Relaxed structures from a DFT study of gaseous NiF(dmap); name: (1-dimethylamino-2-propoxo)fluoronickel

They can include metastable forms and fragments. An ion may have rearranged or come apart. Learned potentials proposed many of the starting structures.

The neutral form of NiF(dmap) (5 C, 1 F, 12 H, 1 N, 1 Ni and 1 O atoms, triplet), relaxed in ωB97X-D3(BJ):
21
pbc="F F F"
Ni -0.564 1.728 -1.014
F 0.412 3.149 -1.465
O -1.834 0.511 -0.693
C -1.43 -0.592 0.079
C -2.162 -1.855 -0.36
C 0.091 -0.769 -0.041
N 0.757 0.548 0.042
C 0.803 1.061 1.418
C 2.101 0.541 -0.548
H -1.683 -0.402 1.144
H -1.86 -2.727 0.243
H -3.247 -1.713 -0.251
H -1.949 -2.066 -1.42
H 0.496 -1.465 0.718
H 0.313 -1.181 -1.038
H 1.214 2.08 1.408
H 1.435 0.419 2.059
H -0.211 1.096 1.839
H 2.782 -0.122 0.017
H 2.495 1.566 -0.55
H 2.042 0.192 -1.588

The cation of NiF(dmap) (5 C, 1 F, 12 H, 1 N, 1 Ni and 1 O atoms, charge +1, doublet), relaxed in ωB97X-D3(BJ):
21
pbc="F F F"
Ni -0.498 1.635 -0.923
F 0.533 2.968 -1.197
O -1.708 0.495 -0.675
C -1.395 -0.666 0.113
C -2.188 -1.863 -0.38
C 0.111 -0.816 -0.013
N 0.708 0.568 0.017
C 0.777 1.133 1.394
C 2.051 0.588 -0.625
H -1.687 -0.429 1.151
H -1.965 -2.744 0.24
H -3.264 -1.655 -0.309
H -1.939 -2.092 -1.428
H 0.579 -1.427 0.775
H 0.357 -1.249 -0.993
H 1.137 2.168 1.335
H 1.482 0.526 1.983
H -0.213 1.106 1.864
H 2.695 -0.122 -0.083
H 2.464 1.601 -0.572
H 1.961 0.276 -1.673

The anion of NiF(dmap) (5 C, 1 F, 12 H, 1 N, 1 Ni and 1 O atoms, charge -1, doublet), relaxed in ωB97X-D3(BJ):
21
pbc="F F F"
Ni -0.551 1.853 -0.995
F 0.509 3.392 -1.271
O -1.87 0.437 -0.845
C -1.459 -0.555 0.006
C -2.163 -1.889 -0.292
C 0.07 -0.761 -0.079
N 0.767 0.521 0.043
C 0.833 1.005 1.415
C 2.081 0.538 -0.578
H -1.693 -0.316 1.081
H -1.854 -2.695 0.401
H -3.253 -1.752 -0.207
H -1.944 -2.201 -1.328
H 0.44 -1.492 0.676
H 0.291 -1.159 -1.083
H 1.238 2.027 1.414
H 1.475 0.353 2.05
H -0.176 1.038 1.847
H 2.805 -0.124 -0.048
H 2.457 1.572 -0.583
H 1.995 0.209 -1.623
